Relaxed structures from a DFT study of B on N's site in BN (F-43m)

They can include metastable forms, forms that only their symmetry keeps from distorting, and reference structures, such as a clean host or a free molecule. Many lattices were held, and may come from another functional. Learned potentials proposed many of the starting structures, and made any amorphous part.

A supercell with the defect (109 B and 107 N atoms, charge +2), relaxed in r2SCAN:
216
Lattice="0 10.8294 0 -10.8294 0 0 0 0 10.8294" pbc="T T T"
B -7.22 0.001 0.007
B -0.006 0 0.006
B -9.029 1.81 0.008
B -5.414 1.807 0.002
B -1.812 1.806 0.007
B -7.22 3.613 0.002
B -3.61 3.611 0
B -0.006 3.615 0.008
B -9.029 5.419 0.003
B -5.413 5.414 0
B -1.807 5.415 0.002
B -7.216 7.215 0.004
B -3.608 7.215 0.003
B -0.003 7.218 0
B -9.026 9.024 0.004
B -5.407 9.015 0.01
B -1.806 9.02 0.001
B -3.606 10.823 0.004
N -9.928 0.902 0.905
N -6.316 0.902 0.9
N -2.707 0.902 0.903
N -8.122 2.709 0.902
N -4.511 2.707 0.898
N -0.904 2.707 0.906
N -9.927 4.514 0.905
N -6.317 4.514 0.9
N -2.707 4.512 0.902
N -8.121 6.32 0.902
N -4.512 6.317 0.902
N -0.902 6.317 0.903
N -9.927 8.121 0.902
N -6.317 8.121 0.903
N -2.707 8.12 0.903
N -8.122 9.927 0.903
N -4.511 9.924 0.902
N -0.903 9.924 0.904
B -9.024 0.002 1.798
B -5.409 0 1.8
B -7.214 1.811 1.797
B -3.603 1.806 1.798
B 0 1.807 1.803
B -9.023 3.614 1.803
B -5.409 3.615 1.797
B -1.805 3.611 1.805
B -7.217 5.419 1.801
B -3.608 5.415 1.803
B -0.002 5.414 1.805
B -9.029 7.215 1.801
B -5.413 7.218 1.805
B -1.808 7.215 1.803
B -7.218 9.024 1.802
B -3.61 9.02 1.805
B -0.008 9.015 1.796
B -1.809 10.823 1.801
N -8.119 0.903 2.704
N -4.497 0.902 2.692
N -0.9 0.901 2.71
N -9.925 2.705 2.709
N -6.309 2.712 2.697
N -2.703 2.707 2.706
N -8.12 4.517 2.703
N -4.51 4.515 2.705
N -0.9 4.511 2.709
N -9.927 6.316 2.708
N -6.317 6.321 2.707
N -2.707 6.317 2.707
N -8.122 8.124 2.708
N -4.513 8.123 2.708
N -0.903 8.12 2.707
N -9.929 9.925 2.707
N -6.317 9.926 2.705
N -2.707 9.924 2.707
B -7.206 0.011 3.586
B -3.605 0 3.604
B -9.011 1.814 3.59
B -5.379 1.811 3.574
B -1.807 1.807 3.609
B -7.201 3.629 3.587
B -3.602 3.615 3.604
B 0.001 3.611 3.61
B -9.023 5.415 3.608
B -5.409 5.42 3.605
B -1.805 5.414 3.608
B -7.219 7.217 3.61
B -3.61 7.218 3.608
B -0.007 7.209 3.603
B -9.047 8.996 3.58
B -5.413 9.025 3.608
B -1.815 9.015 3.602
B -0.031 10.802 3.579
N -9.909 0.911 4.53
N -6.265 0.905 4.461
N -2.705 0.902 4.511
N -8.117 2.721 4.487
N -4.502 2.712 4.504
N -0.901 2.704 4.514
N -9.925 4.51 4.514
N -6.312 4.517 4.507
N -2.704 4.514 4.512
N -8.122 6.317 4.513
N -4.512 6.321 4.512
N -0.902 6.316 4.513
N -9.929 8.121 4.511
N -6.321 8.128 4.516
N -2.708 8.121 4.512
N -8.117 9.943 4.523
N -4.51 9.926 4.513
N -0.904 9.924 4.51
B -7.098 1.832 5.293
B -9.17 10.681 5.274
B -5.391 0.011 5.401
B -1.812 0.001 5.415
B -3.602 1.811 5.409
B -0.02 1.811 5.426
B -9.021 3.618 5.414
B -5.392 3.629 5.396
B -1.807 3.613 5.415
B -7.217 5.416 5.412
B -3.606 5.419 5.412
B -0.001 5.415 5.415
B -9.025 7.211 5.414
B -5.415 7.217 5.414
B -1.809 7.215 5.412
B -7.223 9.011 5.419
B -3.607 9.024 5.413
B -0.031 8.995 5.395
N -4.509 0.903 6.314
N -0.906 0.902 6.32
B -8.12 1.175 6.313
N -9.945 2.712 6.319
N -6.292 2.721 6.313
N -2.707 2.709 6.317
N -8.122 4.507 6.317
N -4.508 4.517 6.315
N -0.905 4.514 6.318
N -9.926 6.317 6.317
N -6.318 6.317 6.317
N -2.707 6.32 6.316
N -8.122 8.123 6.317
N -4.513 8.124 6.317
N -0.902 8.123 6.316
N -9.92 9.939 6.321
N -6.328 9.943 6.312
N -2.708 9.927 6.317
B -3.603 0.002 7.219
B -0.026 0.008 7.233
B -5.395 1.814 7.206
B -1.813 1.81 7.224
B -7.219 3.618 7.216
B -3.607 3.614 7.218
B -0.022 3.628 7.241
B -9.026 5.415 7.221
B -5.413 5.415 7.218
B -1.808 5.419 7.224
B -7.219 7.211 7.22
B -3.606 7.215 7.224
B 0 7.217 7.22
B -9.021 9.01 7.216
B -5.385 8.996 7.242
B -1.809 9.024 7.221
B -9.152 1.824 7.347
B -7.079 10.68 7.365
N -6.335 0.911 8.104
N -2.71 0.902 8.123
N -8.124 2.712 8.14
N -4.513 2.705 8.12
N -0.912 2.711 8.13
N -9.932 4.515 8.127
N -6.319 4.51 8.12
N -2.71 4.514 8.123
N -8.122 6.317 8.121
N -4.513 6.316 8.122
N -0.902 6.32 8.122
N -9.923 8.128 8.119
N -6.316 8.121 8.124
N -2.707 8.121 8.122
N -8.126 9.939 8.115
N -4.511 9.925 8.124
N -0.906 9.925 8.122
N -9.98 0.902 8.175
B -1.811 0 9.03
B -7.231 1.811 9.044
B -3.608 1.807 9.024
B -9.045 3.628 9.047
B -5.415 3.61 9.024
B -1.813 3.615 9.031
B -7.22 5.415 9.025
B -3.61 5.414 9.027
B -0.006 5.421 9.03
B -9.025 7.217 9.024
B -5.408 7.209 9.032
B -1.805 7.218 9.027
B -3.601 9.015 9.033
B -0.002 9.024 9.026
B -9.038 0.008 9.051
B -0.037 1.81 9.062
B -7.2 8.995 9.055
B -5.384 10.802 9.056
N -8.125 0.902 9.931
N -4.515 0.901 9.924
N -0.918 0.902 9.943
N -9.935 2.711 9.936
N -6.319 2.704 9.925
N -2.711 2.707 9.928
N -8.123 4.514 9.929
N -4.514 4.511 9.925
N -0.905 4.514 9.929
N -9.927 6.32 9.927
N -6.317 6.316 9.926
N -2.708 6.317 9.927
N -8.121 8.123 9.927
N -4.512 8.12 9.928
N -0.902 8.122 9.926
N -9.927 9.925 9.93
N -6.315 9.924 9.928
N -2.709 9.924 9.928
